Relaxed surfaces of KSn8Ta6Ti2Sr4Ru16 (I4/mmm)

Miller indices refer to the conventional cell with roughly a = 4.4 Å, c = 75.7 Å. A slab's termination, or an adsorbate's site, needn't be the most stable one. Unless it was free, the lattice is the bulk crystal's, which may come from another functional.

A (116) slab (4 K, 64 Ru, 32 Sn, 16 Sr, 24 Ta and 8 Ti atoms), relaxed in r2SCAN+rVV10 with the first 52 atoms held:
148
Lattice="6.2848 0 0 0 39.0228 0 0 0 27.7573" pbc="T T F"
Sr 0 2.398 11.764
Sn 0 16.146 11.949
Ru 1.571 22.606 11.938
Ru 4.714 22.606 11.938
Sn 3.142 3.162 11.954
Sr 3.142 16.958 12.151
Ru 1.571 11.091 12.309
Ru 4.714 11.091 12.309
Ta 0 30.598 12.308
Sn 3.142 30.572 12.302
Ta 3.142 6.148 12.698
Sn 0 6.173 12.704
Ru 1.571 25.654 12.696
Ru 4.714 25.654 12.696
Sr 0 19.787 12.855
Ru 1.571 14.139 13.068
Ru 4.714 14.139 13.068
Sn 3.142 20.599 13.057
Sn 0 33.583 13.051
Sr 3.142 34.347 13.241
Ru 1.571 28.55 13.417
Ru 4.714 28.55 13.417
Ta 0 9.271 13.475
Ti 3.142 9.274 13.476
Sn 0 23.622 13.81
Ta 3.142 23.58 13.799
Ru 1.571 4.388 13.879
Ru 4.714 4.388 13.879
K 0 37.505 14.027
Sn 0 12.364 14.245
Ru 1.571 31.598 14.176
Ru 4.714 31.598 14.176
Ta 3.142 12.406 14.256
Ru 1.571 7.437 14.638
Ru 4.714 7.437 14.638
Ta 0 26.715 14.58
Ti 3.142 26.712 14.579
Sr 3.142 1.639 14.814
Sn 0 2.403 15.004
Sn 3.142 15.387 14.998
Ru 1.571 21.847 14.987
Ru 4.714 21.847 14.987
Sr 0 16.199 15.2
Ru 1.571 10.332 15.359
Ru 4.714 10.332 15.359
Sn 0 29.813 15.351
Ta 3.142 29.838 15.357
Ta 0 5.389 15.747
Ru 1.571 24.895 15.746
Ru 4.714 24.895 15.746
Sn 3.142 5.414 15.753
Sr 3.142 19.028 15.904
K 6.255 0.645 7.367
Ru 1.289 6.178 7.951
Sn 0.013 13.721 8.005
Ru 1.67 32.953 8.274
Ru 4.613 32.953 8.274
Ta 3.145 13.657 8.378
Sr 3.106 3.633 8.538
Ta 0 28.031 8.65
Ti 3.142 27.974 8.641
Ru 1.511 8.982 8.835
Ru 4.817 8.998 8.812
Sn 6.244 4.088 8.855
Sn 3.141 16.802 8.855
Sr 6.283 17.554 8.866
Ru 1.471 23.625 9.006
Ru 4.813 23.625 9.006
Sn 6.284 31.137 9.087
Ta 3.141 31.323 9.245
Ru 1.565 11.9 9.372
Ru 4.736 11.922 9.376
Sn 3.22 6.944 9.518
Ru 1.574 26.445 9.633
Ru 4.711 26.445 9.633
Ta 6.24 7.009 9.682
Sr 3.142 20.804 9.667
Ru 1.579 14.892 9.947
Ru 4.708 14.896 9.946
Sn 0 21.495 9.91
Sn 3.14 34.342 10.002
Sr 6.282 34.955 9.956
Ti 0.005 10.01 10.415
Ta 3.153 10.023 10.383
Ru 1.563 29.257 10.375
Ru 4.721 29.257 10.375
K 3.133 38.299 10.519
Ru 1.585 5.176 10.791
Ru 4.703 5.157 10.841
Ta 0 24.4 10.754
Sn 3.142 24.417 10.796
Ru 1.533 32.305 11.09
Ru 4.751 32.305 11.089
Ta 0.001 13.117 11.157
Sn 3.142 13.102 11.247
Ru 1.587 8.166 11.637
Ti 0 27.45 11.564
Ta 3.142 27.459 11.577
Ru 4.674 8.178 11.672
Sn 0 19.848 16.147
Ru 1.576 13.38 16.158
Ru 4.707 13.379 16.158
Sn 3.143 32.795 16.167
Ru 1.575 27.823 16.431
Ru 4.71 27.823 16.431
Sr 0 33.556 16.368
Ti 0.01 8.535 16.49
Ta 3.145 8.523 16.483
Sn 3.142 22.877 16.81
Ta 0 22.86 16.898
Ru 1.561 3.701 16.989
Ru 4.738 3.689 17.014
Sn 3.142 11.546 17.277
Ta -0.001 11.573 17.297
Ru 1.576 30.782 17.256
Ru 4.709 30.782 17.256
Ti 0 25.961 17.636
K 3.133 36.807 17.625
Ru 1.543 6.709 17.66
Ru 4.704 6.69 17.681
Ta 3.142 25.95 17.663
Sn 3.117 1.727 18.102
Ru 1.579 21.092 18.122
Ru 4.705 21.092 18.122
Sn 6.284 14.476 18.165
Sr 6.265 1.238 18.256
Ru 1.556 9.51 18.43
Ru 4.721 9.501 18.423
Sr 3.142 15.164 18.411
Ta 0 28.96 18.398
Sn 3.142 29.038 18.549
Ru 1.557 24.068 18.681
Ru 4.727 24.068 18.681
Ta 3.168 4.728 18.777
Sn 0.074 4.756 19.042
Ru 1.459 12.326 19.068
Ru 4.827 12.319 19.068
Sr 0 18.434 19.216
Sn 3.142 19.184 19.208
Ru 1.486 27.026 19.212
Ru 4.799 27.026 19.212
Sn 0 31.824 19.216
Ta 6.278 7.855 19.402
Ti 3.142 8 19.418
Sr 3.142 32.392 19.529
Ta 3.142 22.333 19.689
Ru 4.451 3.186 19.869
Sn 0 22.27 20.066

A (116) slab (4 K, 64 Ru, 32 Sn, 16 Sr, 24 Ta and 8 Ti atoms), relaxed in r2SCAN+rVV10 with the first 53 atoms held:
148
Lattice="6.2848 0 0 0 39.0228 0 0 0 27.7573" pbc="T T F"
Sn 0 9.328 11.657
Ta 3.142 9.369 11.668
Ru 1.571 4.4 12.05
Ru 4.714 4.4 12.05
Ta 0 23.678 11.992
Ti 3.142 23.675 11.991
Sr 3.142 37.625 12.226
Sn 3.142 12.351 12.41
Ru 1.571 18.811 12.399
Ru 4.714 18.811 12.399
Sn 0 38.389 12.416
Sr 0 13.162 12.612
Ru 1.571 7.295 12.771
Ru 4.714 7.295 12.771
Sn 0 26.777 12.763
Ta 3.142 26.802 12.769
Ta 0 2.352 13.159
Sn 3.142 2.377 13.165
Ru 1.571 21.859 13.158
Ru 4.714 21.859 13.158
Sr 3.142 15.992 13.316
Ru 1.571 10.343 13.529
Ru 4.714 10.343 13.529
Sn 0 16.803 13.518
Sn 3.142 29.787 13.513
Sr 0 30.551 13.703
Ti 0 5.479 13.937
Ta 3.142 5.475 13.937
Ru 1.571 24.754 13.879
Ru 4.714 24.754 13.879
Ru 1.571 0.592 14.34
Ru 4.714 0.592 14.34
Ta 0 19.785 14.261
Sn 3.142 19.826 14.271
K 3.142 33.709 14.489
Ru 1.571 27.803 14.638
Ru 4.714 27.803 14.638
Ta 0 8.61 14.717
Sn 3.142 8.569 14.707
Ti 0 22.916 15.04
Ta 3.142 22.919 15.041
Ru 1.571 3.641 15.099
Ru 4.714 3.641 15.099
Sr 0 36.866 15.275
Ru 1.571 18.052 15.448
Ru 4.714 18.052 15.448
Sn 0 11.591 15.459
Sn 3.142 37.63 15.465
Sr 3.142 12.403 15.661
Ru 1.571 6.536 15.82
Ru 4.714 6.536 15.82
Ta 0 26.043 15.819
Sn 3.142 26.017 15.812
Sn 3.121 21.53 7.818
K 3.148 35.906 7.753
Ti 0 6.805 7.989
Ta 3.142 6.984 8.008
Ru 1.425 26.035 8.06
Ru 1.712 2.526 8.306
Ru 4.574 2.526 8.306
Ta 6.265 21.359 8.349
Sn 3.142 10.087 8.35
Ta 6.284 10.091 8.699
Ru 1.527 29.159 8.706
Ru 4.865 29.214 8.719
Ru 1.591 5.291 8.984
Ru 4.694 5.291 8.984
Ta 3.042 24.332 8.957
Ti 0.044 24.483 8.998
Sr 0 38.883 8.983
Sn 3.142 0.362 9.199
Sn 6.284 12.991 9.231
Sr 3.141 13.788 9.34
Ru 1.678 19.812 9.327
Ru 4.587 19.796 9.305
Sn 3.228 27.413 9.59
Ru 1.56 8.101 9.724
Ru 4.725 8.101 9.724
Ta 0.012 27.537 9.682
Sn 0 3.233 10.111
Ta 3.142 3.215 10.13
Sr 6.277 16.948 10.052
Ru 1.564 22.623 10.099
Ru 4.74 22.601 10.092
Ru 1.577 11.05 10.396
Ru 4.707 11.05 10.396
Sn 3.131 17.62 10.366
Sn 0.053 30.55 10.449
Sr 3.19 31.169 10.418
Ru 4.698 25.459 10.813
Ta 0 6.232 10.92
Ti 3.142 6.228 10.912
Ru 1.606 25.465 10.874
K 0.02 34.502 10.955
Ru 1.565 1.381 11.245
Ru 4.72 1.381 11.244
Ta 3.151 20.605 11.246
Sn 6.279 20.566 11.255
Ru 1.61 28.516 11.552
Ru 4.685 28.54 11.582
Ru 1.528 21.113 16.126
Sn 0 1.655 16.158
Ru 4.75 21.126 16.155
Ta 3.142 1.651 16.258
Sr 0.008 15.3 16.51
Sn 3.157 16.018 16.533
Ru 1.561 9.592 16.591
Ru 4.723 9.592 16.591
Sn 0.01 28.985 16.649
Sr 3.146 29.746 16.833
Ru 1.562 24.026 16.892
Ru 4.727 24.028 16.878
Ta 0 4.714 17.045
Ti 3.142 4.747 17.047
Ta 3.127 19.157 17.276
Sn 0.003 18.965 17.415
Ru 1.56 38.904 17.45
Ru 4.725 38.905 17.45
Ru 1.561 26.955 17.746
Ru 4.705 26.953 17.728
Ta 3.142 7.766 17.806
Sn 6.284 7.759 17.776
Ru 1.577 2.843 18.045
Ru 4.707 2.843 18.045
Ta 0.014 22.138 18.102
Ti 3.086 22.162 18.089
K 0.004 33.067 18.168
Ru 1.798 17.263 18.447
Ru 4.469 17.328 18.469
Ru 1.633 5.747 18.635
Ru 4.652 5.747 18.635
Sn 3.14 10.809 18.566
Sn 0 37.011 18.604
Ta 3.248 25.138 18.791
Sr 3.143 36.587 18.818
Sr 6.282 11.326 18.85
Ta 0 1.095 19.05
Ru 4.596 20.425 18.951
Ru 1.639 20.458 18.955
Sn 0.063 25.129 18.995
Sn 3.143 1.08 19.426
Ru 1.678 8.761 19.473
Ru 4.605 8.763 19.473
Sr 3.116 14.571 19.606
Ru 4.581 23.232 19.66
Sn 3.147 28.015 19.679
Sn 6.261 16.019 19.868
Sr 6.281 28.426 20.059

A (116) slab (4 K, 64 Ru, 32 Sn, 16 Sr, 24 Ta and 8 Ti atoms), relaxed in r2SCAN+rVV10 with the first 56 atoms held:
148
Lattice="6.2848 0 0 0 39.0228 0 0 0 27.6085" pbc="T T F"
Sr 0 2.398 11.615
Sn 3.142 3.162 11.806
Sn 0 16.146 11.8
Ru 1.571 22.606 11.789
Ru 4.714 22.606 11.789
Sr 3.142 16.958 12.002
Ru 1.571 11.091 12.16
Ru 4.714 11.091 12.16
Ta 0 30.598 12.159
Sn 3.142 30.572 12.153
Ta 3.142 6.148 12.549
Ru 1.571 25.654 12.548
Ru 4.714 25.654 12.548
Sn 0 6.173 12.555
Sr 0 19.787 12.706
Ru 1.571 14.139 12.919
Ru 4.714 14.139 12.919
Sn 3.142 20.599 12.908
Sn 0 33.583 12.902
Sr 3.142 34.347 13.093
Ta 0 9.271 13.326
Ti 3.142 9.274 13.327
Ru 1.571 28.55 13.268
Ru 4.714 28.55 13.268
Ru 1.571 4.388 13.73
Ru 4.714 4.388 13.73
Sn 0 23.622 13.661
Ta 3.142 23.58 13.651
K 0 37.505 13.879
Ru 1.571 31.598 14.027
Ru 4.714 31.598 14.027
Sn 0 12.364 14.096
Ta 3.142 12.406 14.107
Ta 0 26.715 14.431
Ti 3.142 26.712 14.43
Ru 1.571 7.437 14.489
Ru 4.714 7.437 14.489
Sr 3.142 1.639 14.665
Sn 3.142 15.387 14.849
Ru 1.571 21.847 14.838
Ru 4.714 21.847 14.838
Sn 0 2.403 14.855
Sr 0 16.199 15.051
Ru 1.571 10.332 15.21
Ru 4.714 10.332 15.21
Sn 0 29.813 15.202
Ta 3.142 29.838 15.208
Ta 0 5.389 15.598
Sn 3.142 5.414 15.604
Ru 1.571 24.895 15.597
Ru 4.714 24.895 15.597
Sr 3.142 19.028 15.756
Ru 1.571 13.38 15.968
Ru 4.714 13.38 15.968
Sn 0 19.84 15.958
Sn 3.142 32.824 15.952
K 0 0.768 7.187
Sn 0 13.718 7.849
Ru 1.671 32.952 8.125
Ru 4.614 32.952 8.125
Ta 3.142 13.666 8.227
Sr 3.142 3.575 8.433
Ta 0 28.031 8.501
Ti 3.142 27.972 8.491
Sn 0 4.127 8.698
Ru 1.492 8.947 8.698
Ru 4.793 8.947 8.698
Sn 3.142 16.806 8.703
Sr 0 17.55 8.711
Ru 1.471 23.628 8.857
Ru 4.814 23.628 8.857
Sn 0 31.136 8.938
Ta 3.142 31.322 9.097
Ru 1.56 11.919 9.228
Ru 4.725 11.919 9.228
Sn 3.142 6.926 9.359
Ta 0 7.017 9.523
Sr 3.142 20.802 9.52
Ru 1.574 26.444 9.485
Ru 4.711 26.444 9.485
Ru 1.578 14.898 9.797
Ru 4.707 14.898 9.797
Sn 0 21.496 9.76
Sr 0 34.948 9.806
Sn 3.142 34.341 9.854
Ta 3.142 10.035 10.243
Ru 1.563 29.257 10.227
Ru 4.722 29.257 10.227
Ti 0 10.027 10.26
K 3.142 38.285 10.36
Ta 0 24.4 10.607
Sn 3.142 24.417 10.648
Ru 1.573 5.18 10.659
Ru 4.712 5.18 10.659
Ru 1.534 32.305 10.941
Ru 4.751 32.305 10.941
Ta 0 13.128 11.009
Sn 3.142 13.108 11.098
Ti 0 27.451 11.415
Ta 3.142 27.459 11.428
Ru 1.576 8.157 11.474
Ru 4.709 8.157 11.474
Sr 0 33.566 16.212
Ti 0 8.537 16.344
Ta 3.142 8.529 16.33
Ru 1.576 27.824 16.28
Ru 4.709 27.824 16.28
Ta 0 22.859 16.748
Sn 3.142 22.878 16.659
Ru 1.538 3.681 16.817
Ru 4.747 3.681 16.817
Ta 0 11.587 17.149
Sn 3.142 11.57 17.111
Ru 1.579 30.797 17.096
Ru 4.706 30.797 17.096
K 3.142 36.725 17.42
Ru 1.562 6.732 17.528
Ru 4.722 6.732 17.528
Ti 0 25.963 17.491
Ta 3.142 25.951 17.516
Sn 3.142 1.646 17.918
Sr 0 1.084 17.95
Sn 0 14.492 17.995
Ru 1.578 21.086 17.96
Ru 4.707 21.086 17.96
Sr 3.142 15.183 18.238
Ta 0 28.97 18.236
Ru 1.573 9.543 18.273
Ru 4.712 9.543 18.273
Sn 3.142 29.051 18.395
Ru 1.558 24.065 18.53
Ru 4.726 24.065 18.53
Ta 3.142 4.673 18.658
Sn 0 4.855 18.816
Ru 1.468 12.358 18.901
Ru 4.817 12.358 18.901
Sr 0 18.433 19.045
Sn 3.142 19.179 19.053
Ru 1.486 27.036 19.06
Ru 4.798 27.036 19.06
Sn 0 31.841 19.053
Ta 0 7.957 19.258
Ti 3.142 8.017 19.267
Sr 3.142 32.427 19.341
Ta 3.142 22.319 19.53
Ru 1.674 3.05 19.643
Ru 4.611 3.05 19.643
Sn 0 22.263 19.906
